Relaxed surfaces of CdCs30Ge32 (P2)

Miller indices refer to the conventional cell with roughly a = 13.6 Å, b = 13.5 Å, c = 13.6 Å, beta = 90.2°. A slab's termination, or an adsorbate's site, needn't be the most stable one. Unless it was free, the lattice is the bulk crystal's, which may come from another functional.

A (010) slab (1 Cd, 30 Cs and 32 Ge atoms), relaxed in r2SCAN with the first 32 atoms held:
63
Lattice="13.503 0 0 0.0552 13.9594 0 0 0 31.3829" pbc="T T F"
Cs 0.804 2.014 12.696
Cs 7.713 2.454 12.706
Cs 5.845 11.506 12.706
Cs 12.754 11.946 12.696
Cs 4.352 4.688 12.792
Ge 0.813 5.963 12.833
Ge 12.745 7.996 12.833
Cs 9.206 9.272 12.792
Ge 12.505 6.183 14.626
Ge 1.053 7.776 14.626
Cs 11.223 2.383 15.146
Cs 8.632 6.119 15.146
Cs 4.926 7.84 15.146
Cs 2.335 11.576 15.146
Cs 4.558 0.896 15.483
Cs 9.001 13.063 15.483
Cs 1.841 4.73 16.404
Cs 11.717 9.229 16.404
Ge 0.888 0.927 16.462
Ge 7.585 2.608 16.455
Ge 5.721 4.369 16.502
Ge 7.837 9.591 16.502
Ge 5.973 11.352 16.455
Ge 12.67 13.032 16.462
Ge 7.658 4.44 18.206
Ge 5.901 9.519 18.206
Ge 12.571 0.884 18.277
Cs 11.512 4.694 18.287
Cs 2.047 9.265 18.287
Ge 0.987 13.075 18.277
Ge 5.862 2.653 18.383
Ge 7.697 11.307 18.383
Cs 12.666 2.04 8.588
Cs 5.848 3.216 8.551
Cs 7.71 10.743 8.551
Cs 0.892 11.919 8.588
Ge 9.187 0.926 9.452
Ge 4.371 13.033 9.452
Ge 2.66 0.972 9.609
Ge 10.898 12.987 9.609
Ge 5.637 6.432 9.82
Ge 7.922 7.527 9.82
Cd 6.752 0 10.232
Cs 10.974 5.505 10.941
Cs 2.584 8.454 10.941
Ge 10.768 0.943 11.438
Ge 4.38 0.953 11.442
Ge 2.791 13.016 11.438
Ge 9.178 13.007 11.442
Ge 7.411 5.865 11.638
Ge 6.147 8.095 11.638
Cs 8.869 1.023 19.382
Cs 4.689 12.936 19.382
Cs 4.803 6.196 19.517
Cs 8.755 7.763 19.517
Cs 2.044 2.37 19.633
Cs 11.514 11.589 19.633
Ge 0.975 6.107 19.972
Ge 12.583 7.852 19.972
Ge 12.624 6 21.723
Ge 0.934 7.96 21.723
Cs 1.995 5.156 23.354
Cs 11.563 8.803 23.354

A (001) slab (1 Cd, 30 Cs and 32 Ge atoms), relaxed in r2SCAN with the first 23 atoms held:
63
Lattice="13.503 0 0 0 13.7906 0 0 0 29.2108" pbc="T T F"
Cs 2.28 2.223 12.222
Cs 12.699 4.673 12.592
Cs 0.969 9.179 12.591
Ge 10.88 7.732 13.537
Ge 9.097 5.956 13.611
Ge 12.615 0.907 13.678
Cs 8.945 1.886 13.709
Ge 2.714 5.978 13.709
Ge 0.932 12.883 13.721
Ge 4.271 7.96 13.79
Cs 4.696 11.776 13.781
Cd 6.752 7.262 14.605
Ge 9.232 7.96 15.421
Cs 8.807 11.776 15.43
Ge 0.888 0.907 15.532
Cs 4.558 1.886 15.502
Ge 10.789 5.978 15.502
Ge 12.571 12.883 15.49
Ge 4.406 5.956 15.599
Ge 2.623 7.732 15.674
Cs 0.804 4.673 16.619
Cs 12.534 9.179 16.619
Cs 11.223 2.223 16.988
Cs 9.05 3.661 7.793
Cs 8.255 11.43 7.948
Cs 2.36 6.589 8.142
Ge 7.257 7.511 8.084
Cs 4.726 2.093 8.211
Ge 6.022 5.692 8.281
Ge 0.976 2.774 8.804
Ge 11.963 10.923 8.797
Ge 12.72 4.108 8.86
Ge 0.166 9.542 9.017
Cs 10.693 7.283 9.642
Cs 2.046 12.7 9.694
Cs 11.399 0.656 10.043
Ge 7.647 0.855 10.001
Ge 5.748 12.864 10.12
Cs 7.024 9.105 11.366
Ge 7.676 12.838 11.793
Ge 5.885 0.928 11.86
Cs 5.872 4.766 11.858
Cs 11.163 11.336 12.399
Cs 2.34 11.336 16.812
Ge 7.618 0.928 17.35
Cs 7.631 4.766 17.353
Ge 5.827 12.838 17.417
Cs 6.479 9.105 17.844
Ge 7.755 12.864 19.091
Cs 2.104 0.656 19.168
Ge 5.856 0.855 19.21
Cs 11.457 12.7 19.517
Cs 2.81 7.283 19.569
Ge 13.337 9.542 20.194
Ge 12.527 2.774 20.407
Ge 0.783 4.108 20.351
Ge 1.54 10.923 20.414
Ge 7.481 5.692 20.93
Cs 8.777 2.093 21
Cs 11.143 6.589 21.069
Ge 6.246 7.511 21.127
Cs 5.248 11.43 21.263
Cs 4.453 3.661 21.418

A (010) slab (1 Cd, 30 Cs and 32 Ge atoms), relaxed in r2SCAN with the first 23 atoms held:
63
Lattice="13.503 0 0 0.0552 13.9594 0 0 0 29.6505" pbc="T T F"
Cs 8.807 0.824 12.428
Cs 4.751 13.135 12.428
Cs 2.331 2.394 12.687
Cs 11.227 11.565 12.687
Ge 0.992 6.129 12.823
Cs 4.799 6.247 12.764
Cs 8.76 7.713 12.764
Ge 12.566 7.83 12.823
Ge 12.668 6.015 14.607
Ge 0.89 7.945 14.607
Cs 12.534 2.014 15.025
Cs 1.024 11.945 15.025
Cs 7.48 3.859 15.083
Cs 6.078 10.1 15.083
Ge 9.232 0.816 16.244
Cs 2.231 4.993 16.237
Cs 11.327 8.967 16.237
Ge 4.326 13.144 16.244
Ge 2.623 1.068 16.472
Ge 10.935 12.891 16.472
Ge 5.628 6.415 16.575
Ge 7.93 7.544 16.575
Cd 6.752 0 16.942
Cs 11.332 2.154 8.09
Cs 2.226 11.805 8.09
Cs 8.593 6.067 8.153
Cs 4.965 7.892 8.153
Cs 4.685 1.015 8.449
Cs 8.873 12.944 8.449
Ge 7.651 2.673 9.439
Cs 1.93 4.65 9.36
Cs 11.628 9.309 9.36
Ge 5.908 11.287 9.439
Ge 5.759 4.433 9.531
Ge 7.799 9.527 9.531
Ge 0.902 0.924 9.555
Ge 12.656 13.035 9.555
Ge 7.685 4.465 11.246
Ge 5.873 9.494 11.246
Ge 12.582 0.886 11.369
Ge 5.903 2.669 11.366
Ge 7.656 11.29 11.366
Ge 0.976 13.073 11.369
Cs 11.437 4.521 11.552
Cs 2.121 9.439 11.552
Cs 10.889 4.954 17.778
Cs 2.669 9.005 17.778
Ge 10.803 0.879 18.224
Ge 4.403 1.01 18.246
Ge 9.155 12.949 18.246
Ge 2.755 13.08 18.224
Ge 7.314 5.807 18.362
Ge 6.245 8.152 18.362
Ge 0.567 5.874 19.321
Ge 12.991 8.085 19.321
Cs 0.751 2.132 19.531
Cs 12.807 11.828 19.531
Cs 7.768 2.367 19.65
Cs 5.79 11.592 19.65
Cs 4.165 5.859 20.257
Cs 9.394 8.1 20.257
Ge 12.649 6.108 21.322
Ge 0.91 7.851 21.322

A (011) slab (2 Cd, 60 Cs and 64 Ge atoms), relaxed in r2SCAN with the first 82 atoms held:
126
Lattice="13.503 0 0 0.0552 19.6226 0 0 0 38.088" pbc="T T F"
Ge 10.789 4.839 12.513
Ge 4.406 4.893 12.597
Cs 2.335 19.489 12.879
Cs 8.76 13.527 13.418
Ge 12.668 11.023 13.535
Ge 12.566 13.569 13.542
Cs 2.047 15.638 13.489
Ge 5.901 15.875 13.61
Ge 5.973 18.41 13.652
Cs 2.231 9.151 13.977
Cs 8.945 0.688 14.164
Cs 0.804 4.717 14.226
Cs 7.713 5.022 14.543
Ge 12.67 19.6 14.839
Ge 0.89 12.396 14.892
Ge 7.697 17.023 14.992
Ge 5.628 9.926 15.217
Cs 11.107 8.097 15.288
Cs 4.558 1.963 15.424
Ge 7.93 10.728 16.01
Ge 0.888 1.297 16.142
Ge 7.422 8.278 16.117
Cs 11.227 16.321 16.07
Cs 11.223 3.257 16.229
Cs 4.352 6.551 16.174
Ge 0.987 18.355 16.16
Cs 6.078 13.596 16.745
Cs 11.327 11.978 16.77
Cs 4.751 17.621 16.989
Ge 0.813 7.43 17.099
Ge 7.585 2.497 17.318
Ge 12.626 19.614 17.403
Ge 6.137 9.848 17.668
Cs 2.451 10.679 17.84
Cs 1.024 14.949 18.001
Cs 8.862 18.793 18.148
Ge 12.505 6.327 18.529
Ge 12.745 8.876 18.529
Ge 5.721 3.717 18.589
Ge 5.862 1.175 18.721
Cs 1.841 4.043 18.773
Cs 8.632 5.916 18.854
Cs 2.331 0.105 19.435
Cs 9.206 9.813 19.395
Ge 1.053 7.46 19.649
Ge 10.935 14.605 19.694
Ge 4.326 14.945 19.71
Ge 7.658 2.57 19.852
Cs 11.512 2.694 20.087
Cs 4.926 7.14 20.064
Cd 6.807 15.034 20.78
Cs 12.59 17.814 20.831
Cs 5.845 11.462 20.905
Ge 9.287 16.105 20.856
Ge 9.153 13.409 21.01
Ge 2.769 13.494 21.064
Cs 12.754 11.782 21.206
Ge 2.678 16.125 21.196
Cs 11.717 7.244 21.935
Ge 0.992 2.667 22.157
Cs 4.799 2.792 22.198
Cs 7.535 19.086 22.169
Ge 7.837 7.432 22.259
Ge 10.845 14.769 22.323
Ge 4.461 14.824 22.407
Cs 2.335 9.797 22.69
Cs 8.76 3.835 23.228
Ge 12.668 1.332 23.346
Cs 2.047 5.946 23.3
Ge 12.566 3.877 23.353
Ge 5.901 6.183 23.421
Ge 5.973 8.718 23.463
Cs 2.287 19.081 23.787
Cs 9.001 10.618 23.974
Cs 0.859 14.648 24.037
Cs 7.769 14.953 24.353
Ge 12.67 9.909 24.649
Ge 0.89 2.705 24.702
Ge 7.697 7.331 24.803
Ge 5.628 0.234 25.027
Cs 11.162 18.027 25.099
Cs 4.613 11.894 25.234
Cs 0.881 4.754 8.493
Ge 4.312 4.76 9.885
Ge 10.854 4.774 9.88
Cs 6.066 1.103 10.669
Cd 6.789 4.769 10.93
Ge 9.162 6.149 11.111
Cs 12.354 8.153 11.06
Ge 9.171 3.416 11.182
Ge 2.642 6.06 11.283
Ge 2.779 3.397 11.393
Cs 12.556 1.988 11.473
Cs 6.126 8.216 11.979
Cs 11.295 16.717 12.017
Ge 0.919 12.371 12.281
Ge 7.758 17.109 12.382
Cs 4.484 12.531 12.756
Cs 11.547 6.623 25.911
Ge 0.924 11.292 25.889
Cs 11.253 13.228 25.883
Cs 4.423 16.493 25.871
Ge 1.005 8.738 26.004
Ge 7.505 18.365 26.043
Ge 7.736 1.255 26.066
Cs 5.089 3.604 26.272
Cs 11.411 2.138 26.529
Cs 4.719 7.994 26.638
Ge 0.748 17.072 26.936
Ge 12.624 10.021 27.224
Ge 7.626 12.58 27.209
Ge 5.904 0.135 27.568
Cs 2.046 0.689 27.791
Cs 8.792 9.334 28.032
Ge 12.339 15.938 28.218
Ge 5.645 13.787 28.3
Ge 12.556 18.483 28.311
Ge 5.797 11.241 28.496
Cs 1.86 13.876 28.482
Cs 8.59 15.897 28.638
Cs 2.292 10.002 29.127
Cs 9.133 0.137 29.208
Ge 0.726 17.079 29.548
Ge 7.408 12.662 29.802
Cs 11.065 12.737 29.864
Cs 4.382 17.037 29.902
